Relaxed structures from a DFT study of these cases:
- tetrakis(dimethylamido)zirconium adsorbed on amorphous HfO2 with 6.7 OH per nm²
- the reaction O-H* + Zr(NMe2)4 → O-Zr(NMe2)3* + HNMe2 (Zr(NMe2)4 = tetrakis(dimethylamido)zirconium) on amorphous HfO2 with 6.7 OH per nm²
- the reaction Zr(NMe2)4 → ZrC8H24N4(H)* (in which the surface's O-H bond parts, with what it took from the surface in brackets; Zr(NMe2)4 = tetrakis(dimethylamido)zirconium) on amorphous HfO2 with 6.7 OH per nm²

They can include metastable forms and reference structures, such as a clean host or a free molecule. Learned potentials proposed many of the starting structures, and made any amorphous part.

A slab (C8H38Hf28N4O63Zr), relaxed in r2SCAN+rVV10 with the first 49 atoms held:
142
Lattice="11.0452 0 0 -0.3012 10.8186 0 0 0 35" pbc="T T F"
H 3.936 6.808 6
O 4.146 7.474 6.655
H 0.503 1.544 7.021
H 2.618 3.776 7.006
O 1.034 0.885 7.479
O 1.971 3.436 7.627
H 6.892 8.544 7.691
O 1.544 9.102 7.87
O 9.528 8.735 8.066
Hf 3.057 7.979 8.209
H 4.377 10.627 8.22
O 2.018 6.307 8.3
O 4.565 9.685 8.312
O 6.901 8.256 8.61
Hf -0.088 9.996 8.558
O 10.165 4.413 8.75
Hf 2.333 1.742 8.914
O 4.261 1.958 8.916
Hf 1.026 4.792 8.981
H 6.879 6.044 8.958
O 9.872 0.572 9.287
O 6.962 5.309 9.578
O 7.57 2.533 9.751
Hf 8.725 8.243 9.782
O 1.72 0.124 9.932
Hf 5.617 9.168 10.042
O 1.548 3.061 10.13
Hf 8.717 4.309 10.109
O 3.958 7.954 10.117
Hf 5.618 2.347 10.356
O 9.403 6.454 10.39
O 10.53 9.066 10.431
O 5.564 0.263 10.567
Hf 8.797 1.012 10.78
O 7.66 9.826 10.836
O 0.983 5.385 10.872
O 5.046 4.194 10.951
O 6.887 7.56 10.973
O 9.74 2.813 11.216
Hf 6.206 5.764 11.69
O 1.466 8.172 11.661
Hf 0.732 10.249 11.7
Hf -0.152 6.857 11.828
Hf 0.517 3.438 11.92
O 7.726 4.499 11.956
O 4.279 2.08 12.061
O 6.846 1.814 12.203
Hf 3.387 7.977 12.179
O 5.192 9.052 12.168
O 9.924 0.174 12.283
O 0.963 1.47 12.342
O 4.163 6.116 12.321
O 10.291 5.038 12.583
O 2.781 10.184 12.557
Hf 5.177 0.314 12.662
Hf 4.027 4.001 12.764
O 9.401 8.095 12.82
Hf 7.376 8.688 12.76
O 2.089 3.867 13.162
O 6.758 6.866 13.462
O 6.695 10.436 13.509
Hf 7.469 3.119 13.596
O 5.779 4.302 13.58
O 0.434 9.898 13.73
O 0.408 6.85 13.905
Hf 10.752 1.059 13.996
O -0.075 3.151 14.203
O 3.015 8.108 14.247
O 8.849 1.765 14.358
O 4.432 0.089 14.547
Hf 10.253 5.135 14.565
O 8.283 4.732 14.792
H 5.735 4.981 14.824
Hf 10.155 8.602 14.761
Hf 2.244 10.089 14.755
O 6.442 1.886 14.885
O 7.893 8.699 14.922
O 3.209 5.213 15.001
O 1.538 1.214 15.08
Hf 7.856 0.151 15.196
Hf 1.874 3.292 15.156
O 3.893 2.87 15.305
Hf 7.492 6.625 15.357
Hf 1.926 6.795 15.356
O 9.6 10.499 15.393
O 9.514 6.821 15.624
O 0.766 5.024 15.804
O 5.827 5.408 15.765
O 0.984 8.605 15.868
Hf 5.004 1.26 16.111
O 6.593 0.111 16.726
Hf 4.192 4.634 16.733
O 3.055 10.733 16.72
O 2.941 6.416 17.185
O 2.355 3.595 17.256
H 2.681 0.139 17.367
H 9.513 4.498 17.38
O 7.028 7.083 17.367
O 5.088 2.82 17.553
H 1.676 4.182 17.61
H 9.102 9.055 17.575
H 6.28 6.482 17.664
H 2.992 6.942 17.984
H 7.891 4.664 18.075
H 0.261 5.912 18.137
H 10.73 9.421 18.124
H 6.43 9.671 18.07
H 5.672 3.002 18.292
C 8.96 4.698 18.312
H 4.803 8.037 18.31
H 9.419 10.616 18.316
O 5.221 5.404 18.37
C 9.67 9.546 18.387
H 4.19 9.624 18.788
N 9.338 5.964 18.896
H 9.179 3.855 18.989
C 4.9 8.832 19.049
N 6.286 9.323 19.033
C 10.771 6.015 19.094
H 4.908 5.766 19.201
Zr 7.983 7.496 19.255
H 6.027 0.498 19.496
H 0.016 6.965 19.548
N 9.321 8.968 19.666
H 7.726 0.085 19.823
H 0.071 5.202 19.755
C 6.401 10.532 19.859
H 4.659 8.44 20.041
H 7.269 4.696 20.421
H 0.016 9.513 20.722
C 9.966 9.596 20.786
H 9.73 10.67 20.847
N 7.038 6.72 20.92
H 6.142 10.314 20.896
C 6.926 5.316 21.249
H 5.884 5.032 21.469
H 9.648 9.127 21.72
H 6.752 8.608 21.798
C 6.577 7.551 22.01
H 7.523 5.06 22.138
H 5.5 7.424 22.211
H 7.105 7.315 22.947

A slab (C8H38Hf28N4O63Zr), relaxed in r2SCAN+rVV10 with the first 49 atoms held:
142
Lattice="11.0452 0 0 -0.3012 10.8186 0 0 0 35" pbc="T T F"
H 3.936 6.808 6
O 4.146 7.474 6.655
H 0.503 1.544 7.021
H 2.618 3.776 7.006
O 1.034 0.885 7.479
O 1.971 3.436 7.627
H 6.892 8.544 7.691
O 1.544 9.102 7.87
O 9.528 8.735 8.066
Hf 3.057 7.979 8.209
H 4.377 10.627 8.22
O 2.018 6.307 8.3
O 4.565 9.685 8.312
O 6.901 8.256 8.61
Hf -0.088 9.996 8.558
O 10.165 4.413 8.75
Hf 2.333 1.742 8.914
O 4.261 1.958 8.916
Hf 1.026 4.792 8.981
H 6.879 6.044 8.958
O 9.872 0.572 9.287
O 6.962 5.309 9.578
O 7.57 2.533 9.751
Hf 8.725 8.243 9.782
O 1.72 0.124 9.932
Hf 5.617 9.168 10.042
O 1.548 3.061 10.13
Hf 8.717 4.309 10.109
O 3.958 7.954 10.117
Hf 5.618 2.347 10.356
O 9.403 6.454 10.39
O 10.53 9.066 10.431
O 5.564 0.263 10.567
Hf 8.797 1.012 10.78
O 7.66 9.826 10.836
O 0.983 5.385 10.872
O 5.046 4.194 10.951
O 6.887 7.56 10.973
O 9.74 2.813 11.216
Hf 6.206 5.764 11.69
O 1.466 8.172 11.661
Hf 0.732 10.249 11.7
Hf -0.152 6.857 11.828
Hf 0.517 3.438 11.92
O 7.726 4.499 11.956
O 4.279 2.08 12.061
O 6.846 1.814 12.203
Hf 3.387 7.977 12.179
O 5.192 9.052 12.168
O 9.969 0.158 12.255
O 0.989 1.482 12.343
O 4.176 6.115 12.336
O 2.797 10.177 12.546
Hf 5.145 0.298 12.64
O 10.292 5.041 12.594
Hf 7.386 8.702 12.743
Hf 4.035 3.989 12.793
O 9.413 8.094 12.796
O 2.083 3.911 13.149
O 6.745 6.889 13.468
O 6.692 10.463 13.487
Hf 7.49 3.128 13.597
O 5.796 4.275 13.605
O 0.46 9.906 13.734
O 0.404 6.87 13.918
Hf 10.788 1.058 13.983
O 8.864 1.723 14.234
O -0.075 3.153 14.215
O 3.024 8.117 14.247
O 4.428 0.17 14.527
Hf 10.234 5.157 14.577
O 8.294 4.692 14.826
Hf 10.167 8.604 14.755
O 7.945 8.767 14.836
Hf 2.268 10.098 14.762
H 5.824 4.879 14.913
O 3.22 5.218 15.019
Hf 7.909 0.141 15.138
O 1.562 1.227 15.072
O 6.586 1.9 15.107
Hf 1.855 3.311 15.129
O 3.897 2.87 15.16
Hf 7.435 6.704 15.367
Hf 1.937 6.803 15.37
O 9.627 10.526 15.394
O 9.47 6.845 15.611
O 0.753 5.045 15.815
O 5.905 5.301 15.851
O 1.001 8.612 15.872
Hf 4.935 1.384 16.107
O 3.11 10.725 16.712
O 6.206 10.695 16.659
Hf 4.195 4.609 16.756
H 9.261 2.622 16.861
O 6.65 7.657 16.954
H 6.094 9.773 16.956
H 7.287 3.829 17.12
O 2.355 3.555 17.2
O 2.982 6.425 17.194
H 2.485 10.816 17.438
O 5.049 2.828 17.539
H 6.087 7.115 17.521
H 1.682 4.13 17.583
H 9.426 4.963 17.579
H 8.05 1.59 17.708
C 8.655 2.497 17.77
N 7.783 3.656 17.995
H 2.973 6.946 18
C 8.594 4.842 18.286
H 7.971 5.736 18.251
O 5.134 5.269 18.503
H 9.33 2.381 18.619
H 3.329 1.376 19.237
H 4.796 5.865 19.175
H 5.078 0.128 19.271
H 9.005 4.76 19.294
H 6.37 10.19 19.365
Zr 5.762 3.247 19.53
H 1.96 2.417 19.618
C 5.994 0.081 19.866
N 6.597 1.386 20.009
C 2.915 2.031 20.009
H 6.836 6.464 19.997
H 8.572 0.632 20.174
N 3.838 3.094 20.324
C 7.858 1.279 20.709
H 2.342 4.543 20.704
H 8.324 2.261 20.831
H 5.429 10.46 20.843
H 2.685 1.408 20.888
N 6.531 4.601 20.911
C 6.879 5.996 20.982
C 3.216 4.069 21.187
H 7.896 6.151 21.375
H 3.923 4.857 21.455
H 7.733 0.847 21.717
H 6.202 6.552 21.654
H 2.846 3.62 22.124
H 6.24 2.948 22.189
C 6.573 3.991 22.229
H 7.586 3.999 22.659
H 5.91 4.514 22.936

A slab (C6H31Hf28N3O63Zr), relaxed in r2SCAN+rVV10 with the first 49 atoms held:
132
Lattice="11.0452 0 0 -0.3012 10.8186 0 0 0 35" pbc="T T F"
H 3.936 6.808 6
O 4.147 7.473 6.655
H 0.503 1.544 7.021
H 2.618 3.776 7.005
O 1.034 0.885 7.479
O 1.971 3.436 7.627
H 6.892 8.544 7.691
O 1.544 9.102 7.869
O 9.528 8.735 8.066
Hf 3.057 7.979 8.209
H 4.377 10.627 8.22
O 2.018 6.307 8.3
O 4.565 9.685 8.311
O 6.901 8.257 8.61
Hf -0.088 9.996 8.559
O 10.165 4.413 8.75
Hf 2.333 1.742 8.914
O 4.261 1.958 8.916
Hf 1.026 4.792 8.981
H 6.879 6.044 8.958
O 9.872 0.572 9.287
O 6.962 5.309 9.578
O 7.571 2.533 9.751
Hf 8.725 8.243 9.782
O 1.72 0.124 9.932
Hf 5.617 9.168 10.042
O 1.548 3.061 10.13
Hf 8.717 4.309 10.109
O 3.958 7.954 10.117
Hf 5.618 2.347 10.356
O 9.403 6.454 10.389
O 10.53 9.066 10.431
O 5.564 0.263 10.567
Hf 8.797 1.012 10.78
O 7.66 9.826 10.836
O 0.983 5.385 10.872
O 5.046 4.194 10.951
O 6.887 7.56 10.973
O 9.74 2.813 11.216
Hf 6.206 5.764 11.69
O 1.466 8.172 11.661
Hf 0.733 10.249 11.7
Hf -0.152 6.857 11.828
Hf 0.517 3.438 11.92
O 7.726 4.499 11.956
O 4.279 2.079 12.061
O 6.846 1.814 12.203
Hf 3.387 7.977 12.179
O 5.192 9.052 12.168
O 9.983 0.176 12.251
O 1.011 1.497 12.363
O 4.182 6.132 12.352
O 10.281 5.047 12.589
O 2.786 10.195 12.561
Hf 5.145 0.3 12.653
Hf 7.383 8.692 12.746
Hf 4.031 3.946 12.821
O 9.409 8.109 12.819
O 2.057 4.057 13.144
O 6.778 6.877 13.455
O 6.72 10.465 13.472
Hf 7.475 3.153 13.581
O 5.801 4.323 13.607
O 0.455 9.912 13.738
O 0.404 6.872 13.917
Hf 10.78 1.065 13.99
O -0.059 3.161 14.196
O 8.861 1.75 14.269
O 3.014 8.115 14.257
O 4.487 0.05 14.553
Hf 10.255 5.157 14.57
O 3.818 2.743 14.751
O 8.295 4.737 14.816
Hf 10.167 8.617 14.761
Hf 2.277 10.11 14.76
H 5.698 5.046 14.91
O 7.894 8.738 14.893
O 6.551 1.91 15.014
Hf 7.873 0.175 15.134
O 1.524 1.221 15.105
Hf 1.883 3.309 15.088
O 3.248 5.217 15.165
Hf 7.489 6.652 15.346
Hf 1.924 6.806 15.372
O 9.589 10.522 15.386
O 9.513 6.848 15.631
O 0.758 5.044 15.813
O 5.809 5.508 15.818
O 0.997 8.628 15.881
Hf 4.874 1.54 16.006
O 3.374 0.063 16.719
O 6.499 0.052 16.725
Hf 4.206 4.813 16.93
H 5.954 9.998 17.052
O 2.375 3.584 17.168
H 2.671 0.364 17.304
O 4.947 3.036 17.307
O 2.775 6.549 17.316
O 7.015 7.31 17.273
H 1.65 4.197 17.366
H 7.699 7.769 17.767
H 2.836 7.293 17.935
H 6.039 6.513 18.003
O 5.265 5.941 18.407
H 4.061 9.609 18.508
H 1.601 9.133 18.768
H 1.163 4.099 19.336
H 3.039 2.582 19.533
H 5.213 8.694 19.498
C 4.214 9.16 19.498
H 1.375 5.805 19.726
N 3.182 8.173 19.807
C 1.852 8.748 19.768
C 1.642 4.788 20.042
Zr 4.129 6.366 20.029
H 1.103 8 20.033
N 3.083 4.611 20.061
H 4.24 9.969 20.241
H 4.548 3.121 20.254
C 3.465 3.234 20.307
H 1.761 9.58 20.48
H 1.195 4.612 21.031
H 6.132 4.545 21.063
H 3.117 2.89 21.291
N 5.503 6.498 21.531
H 7.415 5.606 21.643
C 6.354 5.35 21.771
H 6.881 7.935 22.239
H 5.191 8.471 22.167
C 5.837 7.618 22.382
H 6.225 4.946 22.785
H 5.716 7.365 23.445

A slab (C6H31Hf28N3O63Zr), relaxed in r2SCAN+rVV10 with the first 49 atoms held:
132
Lattice="11.0452 0 0 -0.3012 10.8186 0 0 0 35" pbc="T T F"
H 3.936 6.808 6
O 4.146 7.474 6.655
H 0.503 1.544 7.021
H 2.618 3.776 7.005
O 1.034 0.885 7.479
O 1.971 3.436 7.627
H 6.892 8.544 7.691
O 1.544 9.102 7.87
O 9.528 8.735 8.066
Hf 3.057 7.979 8.209
H 4.377 10.627 8.22
O 2.018 6.307 8.3
O 4.565 9.685 8.312
O 6.901 8.256 8.61
Hf -0.088 9.996 8.558
O 10.165 4.413 8.75
Hf 2.333 1.742 8.914
O 4.261 1.958 8.916
Hf 1.026 4.792 8.981
H 6.879 6.044 8.958
O 9.872 0.572 9.287
O 6.962 5.309 9.578
O 7.57 2.533 9.751
Hf 8.725 8.243 9.782
O 1.72 0.124 9.932
Hf 5.617 9.168 10.042
O 1.548 3.061 10.13
Hf 8.717 4.309 10.109
O 3.958 7.954 10.117
Hf 5.618 2.347 10.356
O 9.403 6.454 10.39
O 10.53 9.066 10.431
O 5.564 0.263 10.567
Hf 8.797 1.012 10.78
O 7.66 9.826 10.836
O 0.983 5.385 10.872
O 5.046 4.194 10.951
O 6.887 7.56 10.973
O 9.74 2.813 11.216
Hf 6.206 5.764 11.69
O 1.466 8.172 11.661
Hf 0.732 10.249 11.7
Hf -0.152 6.857 11.828
Hf 0.517 3.438 11.92
O 7.726 4.499 11.956
O 4.279 2.08 12.061
O 6.846 1.814 12.203
Hf 3.387 7.977 12.179
O 5.192 9.052 12.168
O 9.967 0.163 12.258
O 0.986 1.48 12.344
O 4.172 6.117 12.33
O 2.799 10.183 12.549
Hf 5.144 0.299 12.64
O 10.298 5.041 12.594
Hf 4.025 3.992 12.785
O 9.411 8.096 12.815
Hf 7.382 8.686 12.753
O 2.076 3.898 13.145
O 6.754 6.881 13.46
O 6.696 10.456 13.494
Hf 7.487 3.134 13.593
O 5.794 4.276 13.578
O 0.461 9.91 13.735
O 0.416 6.868 13.915
Hf 10.789 1.061 13.987
O 8.864 1.73 14.249
O -0.073 3.155 14.225
O 3.028 8.127 14.25
O 4.433 0.186 14.531
Hf 10.255 5.156 14.578
O 8.296 4.727 14.785
H 5.754 4.995 14.806
Hf 10.179 8.604 14.762
Hf 2.272 10.108 14.761
O 7.916 8.739 14.884
O 3.205 5.223 14.976
Hf 7.903 0.148 15.138
O 1.566 1.229 15.076
O 6.587 1.903 15.109
O 3.904 2.883 15.139
Hf 1.862 3.32 15.134
Hf 7.483 6.658 15.376
Hf 1.947 6.809 15.377
O 9.616 10.517 15.387
O 9.512 6.838 15.628
O 5.839 5.42 15.74
O 0.769 5.05 15.821
O 1.001 8.623 15.869
Hf 4.93 1.412 16.11
Hf 4.22 4.649 16.719
O 3.136 10.724 16.71
O 6.208 10.738 16.681
H 6.01 9.867 17.047
H 8.046 3.336 17.124
O 2.381 3.578 17.204
O 3.018 6.433 17.178
O 6.946 7.259 17.247
O 5.027 2.878 17.528
H 9.222 4.615 17.452
H 2.552 10.773 17.473
H 1.699 4.152 17.572
H 7.573 7.756 17.778
H 9.574 2.945 17.945
C 8.769 3.698 17.867
H 3.158 6.931 17.986
H 5.858 6.071 18.199
O 5.269 5.308 18.39
N 8.134 3.952 19.139
H 4.997 10.523 19.125
H 7.475 10.612 19.118
Zr 6.168 3.409 19.254
H 4.403 1.124 19.703
H 8.576 1.275 19.686
N 6.489 1.386 19.651
C 5.327 0.549 19.837
C 7.705 0.634 19.831
H 9.479 5.448 19.779
C 9.049 4.492 20.115
H 9.891 3.808 20.303
H 4.359 5.655 20.541
H 5.291 0.111 20.848
H 7.771 0.195 20.84
N 5.37 3.9 21.101
H 8.535 4.666 21.062
C 4.498 5.018 21.413
H 3.51 4.675 21.757
H 6.208 2.235 22.073
H 4.919 5.632 22.223
C 5.553 3.08 22.286
H 4.594 2.688 22.66
H 5.998 3.663 23.105

A slab (C8H38Hf28N4O63Zr), relaxed in r2SCAN+rVV10 with the first 49 atoms held:
142
Lattice="11.0452 0 0 -0.3012 10.8186 0 0 0 35" pbc="T T F"
H 3.936 6.808 6
O 4.146 7.474 6.655
H 0.503 1.544 7.021
H 2.618 3.776 7.006
O 1.034 0.885 7.479
O 1.971 3.436 7.627
H 6.892 8.544 7.691
O 1.544 9.102 7.87
O 9.528 8.735 8.066
Hf 3.057 7.979 8.209
H 4.377 10.627 8.22
O 2.018 6.307 8.3
O 4.565 9.685 8.312
O 6.901 8.256 8.61
Hf -0.088 9.996 8.558
O 10.165 4.413 8.75
Hf 2.333 1.742 8.914
O 4.261 1.958 8.916
Hf 1.026 4.792 8.981
H 6.879 6.044 8.958
O 9.872 0.572 9.287
O 6.962 5.309 9.578
O 7.57 2.533 9.751
Hf 8.725 8.243 9.782
O 1.72 0.124 9.932
Hf 5.617 9.168 10.042
O 1.548 3.061 10.13
Hf 8.717 4.309 10.109
O 3.958 7.954 10.117
Hf 5.618 2.347 10.356
O 9.403 6.454 10.39
O 10.53 9.066 10.431
O 5.564 0.263 10.567
Hf 8.797 1.012 10.78
O 7.66 9.826 10.836
O 0.983 5.385 10.872
O 5.046 4.194 10.951
O 6.887 7.56 10.973
O 9.74 2.813 11.216
Hf 6.206 5.764 11.69
O 1.466 8.172 11.661
Hf 0.732 10.249 11.7
Hf -0.152 6.857 11.828
Hf 0.517 3.438 11.92
O 7.726 4.499 11.956
O 4.279 2.08 12.061
O 6.846 1.814 12.203
Hf 3.387 7.977 12.179
O 5.192 9.052 12.168
O 9.958 0.164 12.261
O 0.979 1.473 12.338
O 4.185 6.122 12.327
O 2.798 10.176 12.548
Hf 5.161 0.303 12.623
O 10.289 5.035 12.58
Hf 4.024 4.007 12.789
O 9.401 8.113 12.792
Hf 7.376 8.661 12.777
O 2.08 3.836 13.127
O 6.788 6.846 13.503
O 6.695 10.448 13.506
Hf 7.506 3.151 13.588
O 5.796 4.256 13.589
O 0.457 9.921 13.725
O 0.407 6.875 13.893
Hf 10.779 1.063 13.977
O 8.854 1.728 14.249
O -0.084 3.16 14.212
O 3.059 8.133 14.263
O 4.434 0.167 14.519
Hf 10.253 5.182 14.559
Hf 10.176 8.606 14.731
Hf 2.258 10.079 14.741
O 8.3 4.729 14.784
H 5.795 4.899 14.835
O 3.198 5.196 14.856
O 7.929 8.744 14.91
Hf 7.909 0.146 15.144
O 1.556 1.236 15.073
O 6.588 1.933 15.136
Hf 1.842 3.303 15.108
O 3.897 2.888 15.166
Hf 1.993 6.809 15.428
O 9.621 10.527 15.389
Hf 7.467 6.659 15.487
O 9.507 6.863 15.566
O 0.77 5.051 15.816
O 5.846 5.329 15.778
O 0.998 8.63 15.846
Hf 4.92 1.38 16.038
H 5.213 7.688 16.546
Hf 4.109 4.758 16.664
O 3.098 10.719 16.684
O 6.186 10.725 16.669
O 6.129 7.771 16.853
H 6.058 9.789 16.913
O 3.126 6.475 17.063
O 2.354 3.589 17.211
H 7.142 3.989 17.273
H 8.894 3.99 17.343
H 2.461 10.78 17.401
H 1.657 4.179 17.528
O 4.858 2.733 17.668
N 8.007 5.883 17.702
H 10.135 5.859 17.728
H 8.337 9.161 17.715
C 7.99 4.417 17.801
H 9.437 7.382 18.242
H 4.164 2.609 18.324
C 9.299 6.302 18.282
O 5.147 5.277 18.486
H 3.759 7.36 18.469
H 4.489 9.653 18.489
H 7.908 10.603 18.639
H 5.611 4.451 18.686
C 8.253 9.563 18.73
H 7.974 4.089 18.853
Zr 6.477 6.971 18.938
H 9.269 9.587 19.156
H 9.382 5.977 19.328
N 4.237 7.73 19.314
C 4.038 9.183 19.36
H 2.968 9.427 19.375
N 7.353 8.768 19.54
H 4.498 9.59 20.261
H 3.627 6.012 20.351
C 3.578 7.092 20.464
H 2.527 7.397 20.527
H 6.703 10.403 20.715
H 5.295 4.547 20.755
N 6.83 5.995 20.763
C 7.15 9.403 20.824
H 8.504 7.193 21.225
C 6.166 4.842 21.339
H 6.843 3.976 21.409
H 4.084 7.377 21.388
H 8.098 9.537 21.368
H 6.492 8.801 21.456
C 7.94 6.355 21.632
H 8.634 5.509 21.756
H 5.822 5.053 22.364
H 7.593 6.629 22.641

A slab (C8H38Hf28N4O63Zr), relaxed in r2SCAN+rVV10 with the first 49 atoms held:
142
Lattice="11.0452 0 0 -0.3012 10.8186 0 0 0 35" pbc="T T F"
H 3.936 6.808 6
O 4.146 7.474 6.655
H 0.503 1.544 7.021
H 2.618 3.776 7.006
O 1.034 0.885 7.479
O 1.971 3.436 7.627
H 6.892 8.544 7.691
O 1.544 9.102 7.87
O 9.528 8.735 8.066
Hf 3.057 7.979 8.209
H 4.377 10.627 8.22
O 2.018 6.307 8.3
O 4.565 9.685 8.312
O 6.901 8.256 8.61
Hf -0.088 9.996 8.558
O 10.165 4.413 8.75
Hf 2.333 1.742 8.914
O 4.261 1.958 8.916
Hf 1.026 4.792 8.981
H 6.879 6.044 8.958
O 9.872 0.572 9.287
O 6.962 5.309 9.578
O 7.57 2.533 9.751
Hf 8.725 8.243 9.782
O 1.72 0.124 9.932
Hf 5.617 9.168 10.042
O 1.548 3.061 10.13
Hf 8.717 4.309 10.109
O 3.958 7.954 10.117
Hf 5.618 2.347 10.356
O 9.403 6.454 10.39
O 10.53 9.066 10.431
O 5.564 0.263 10.567
Hf 8.797 1.012 10.78
O 7.66 9.826 10.836
O 0.983 5.385 10.872
O 5.046 4.194 10.951
O 6.887 7.56 10.973
O 9.74 2.813 11.216
Hf 6.206 5.764 11.69
O 1.466 8.172 11.661
Hf 0.732 10.249 11.7
Hf -0.152 6.857 11.828
Hf 0.517 3.438 11.92
O 7.726 4.499 11.956
O 4.279 2.08 12.061
O 6.846 1.814 12.203
Hf 3.387 7.977 12.179
O 5.192 9.052 12.168
O 9.957 0.164 12.262
O 0.979 1.472 12.338
O 4.185 6.122 12.327
O 2.798 10.176 12.548
Hf 5.162 0.303 12.624
O 10.289 5.035 12.58
Hf 4.024 4.008 12.788
O 9.401 8.113 12.792
Hf 7.376 8.661 12.777
O 2.081 3.835 13.127
O 6.788 6.846 13.503
O 6.694 10.448 13.507
Hf 7.506 3.151 13.588
O 5.796 4.255 13.59
O 0.457 9.921 13.725
O 0.407 6.875 13.893
Hf 10.779 1.063 13.977
O 8.854 1.728 14.249
O -0.084 3.16 14.212
O 3.059 8.133 14.263
O 4.433 0.169 14.519
Hf 10.253 5.182 14.559
Hf 10.177 8.605 14.732
Hf 2.258 10.08 14.74
O 8.3 4.729 14.784
H 5.795 4.898 14.836
O 3.198 5.195 14.855
O 7.929 8.744 14.91
Hf 7.909 0.146 15.144
O 1.556 1.236 15.074
O 6.588 1.933 15.137
Hf 1.842 3.303 15.109
O 3.897 2.888 15.171
Hf 1.994 6.809 15.428
O 9.621 10.526 15.389
Hf 7.467 6.659 15.487
O 9.507 6.863 15.566
O 0.77 5.051 15.816
O 5.846 5.329 15.778
O 0.998 8.63 15.845
Hf 4.921 1.379 16.04
H 5.213 7.687 16.547
Hf 4.109 4.757 16.664
O 3.1 10.715 16.685
O 6.187 10.723 16.669
O 6.129 7.771 16.855
H 6.058 9.786 16.91
O 3.128 6.476 17.062
O 2.353 3.59 17.212
H 7.141 3.989 17.276
H 8.894 3.99 17.342
H 2.465 10.772 17.404
H 1.656 4.18 17.529
O 4.859 2.731 17.67
N 8.008 5.883 17.702
H 10.136 5.858 17.726
H 8.331 9.161 17.719
C 7.99 4.417 17.802
H 9.439 7.382 18.238
H 4.165 2.607 18.327
C 9.3 6.303 18.28
O 5.145 5.276 18.486
H 3.761 7.375 18.46
H 4.514 9.666 18.512
H 7.902 10.6 18.649
H 5.607 4.45 18.689
C 8.25 9.561 18.736
H 7.977 4.09 18.854
Zr 6.476 6.969 18.939
H 9.268 9.586 19.158
H 9.385 5.98 19.327
N 4.237 7.735 19.311
C 4.05 9.19 19.372
H 2.981 9.442 19.38
N 7.356 8.762 19.548
H 3.602 6.011 20.321
H 4.504 9.581 20.283
C 3.566 7.09 20.45
H 2.519 7.407 20.514
H 6.712 10.391 20.734
H 5.273 4.558 20.761
N 6.824 5.989 20.763
C 7.16 9.39 20.836
H 8.509 7.173 21.223
C 6.152 4.84 21.339
H 6.821 3.966 21.399
H 4.074 7.355 21.379
H 8.112 9.522 21.374
H 6.506 8.785 21.468
C 7.941 6.337 21.628
H 8.629 5.486 21.745
H 5.819 5.05 22.367
H 7.6 6.609 22.64
